Relaxed crystal structures

LaZnSn (P63/mmc), relaxed in r2SCAN+rVV10:
{"group": "P6_3/mmc", "cell": {"a": 4.565, "c": 17.219}, "sites": [["La", "2a", 0, 0, 0], ["La", "2b", 0, 0, 0.25], ["Zn", "4f", "1/3", "2/3", 0.1553], ["Sn", "4f", "1/3", "2/3", 0.6171]]}

KZnSn (P63/mmc), relaxed in r2SCAN+rVV10:
{"group": "P6_3/mmc", "cell": {"a": 4.554, "c": 10.555}, "sites": [["K", "2a", 0, 0, 0], ["Zn", "2c", "1/3", "2/3", 0.25], ["Sn", "2d", "1/3", "2/3", 0.75]]}

La4Zn3Sb8 (P-42m), relaxed in r2SCAN+rVV10:
{"group": "P-42m", "cell": {"a": 6.244, "c": 10.5}, "sites": [["La", "4n", 0.2529, 0.2529, 0.2383], ["Zn", "1b", 0.5, 0.5, 0.5], ["Zn", "2f", 0.5, 0, 0.5], ["Sb", "1a", 0, 0, 0], ["Sb", "1d", 0.5, 0.5, 0], ["Sb", "2e", 0.5, 0, 0], ["Sb", "4n", 0.2466, 0.2466, 0.6509]]}

Zn2Sn4As5 (P-3m1), relaxed in r2SCAN+rVV10:
{"group": "P-3m1", "cell": {"a": 4.068, "c": 17.116}, "sites": [["As", "1a", 0, 0, 0], ["Sn", "2d", "1/3", "2/3", 0.0955], ["As", "2d", "1/3", "2/3", 0.8037], ["Sn", "2c", 0, 0, 0.2867], ["As", "2d", "1/3", "2/3", 0.3969], ["Zn", "2d", "1/3", "2/3", 0.548]]}

La4Zn3Sb8 (P-4m2), relaxed in r2SCAN+rVV10:
{"group": "P-4m2", "cell": {"a": 4.432, "c": 20.823}, "sites": [["La", "2g", 0, 0.5, 0.8637], ["La", "2g", 0, 0.5, 0.3788], ["Zn", "1a", 0, 0, 0], ["Zn", "1b", 0.5, 0.5, 0], ["Zn", "1d", 0, 0, 0.5], ["Sb", "2e", 0, 0, 0.254], ["Sb", "2f", 0.5, 0.5, 0.2537], ["Sb", "2g", 0, 0.5, 0.078], ["Sb", "2g", 0, 0.5, 0.5734]]}

La4Sn3Sb8 (Amm2), relaxed in r2SCAN+rVV10:
{"group": "Amm2", "cell": {"a": 9.042, "b": 4.26, "c": 23.351}, "sites": [["La", "2a", 0, 0, 0.139], ["La", "2b", 0.5, 0, 0.1427], ["La", "4c", 0.2564, 0, 0.8628], ["Sn", "2a", 0, 0, 0.9913], ["Sn", "4c", 0.3358, 0, 0.0068], ["Sb", "2a", 0, 0, 0.4065], ["Sb", "2b", 0.5, 0, 0.4157], ["Sb", "4c", 0.2555, 0, 0.5923], ["Sb", "2a", 0, 0, 0.7526], ["Sb", "2b", 0.5, 0, 0.754], ["Sb", "4c", 0.2489, 0, 0.2504]]}

LaSnSb2 (C2221), relaxed in r2SCAN+rVV10:
{"group": "C222_1", "cell": {"a": 4.521, "b": 23.261, "c": 4.523}, "sites": [["La", "4b", 0, 0.1421, 0.25], ["Sn", "4a", 0.2119, 0, 0], ["Sb", "4b", 0, 0.3952, 0.25], ["Sb", "4b", 0, 0.75, 0.25]]}

La2ZnAs4 (P-4m2), relaxed in r2SCAN+rVV10:
{"group": "P-4m2", "cell": {"a": 4.002, "c": 10.338}, "sites": [["La", "2g", 0, 0.5, 0.2436], ["Zn", "1d", 0, 0, 0.5], ["As", "1a", 0, 0, 0], ["As", "1b", 0.5, 0.5, 0], ["As", "2g", 0, 0.5, 0.6442]]}

La4Zn3As8 (P-42m), relaxed in r2SCAN+rVV10:
{"group": "P-42m", "cell": {"a": 5.76, "c": 10.273}, "sites": [["La", "4n", 0.2511, 0.2511, 0.2275], ["Zn", "1b", 0.5, 0.5, 0.5], ["Zn", "2f", 0.5, 0, 0.5], ["As", "1a", 0, 0, 0], ["As", "1d", 0.5, 0.5, 0], ["As", "2e", 0.5, 0, 0], ["As", "4n", 0.2501, 0.2501, 0.6477]]}
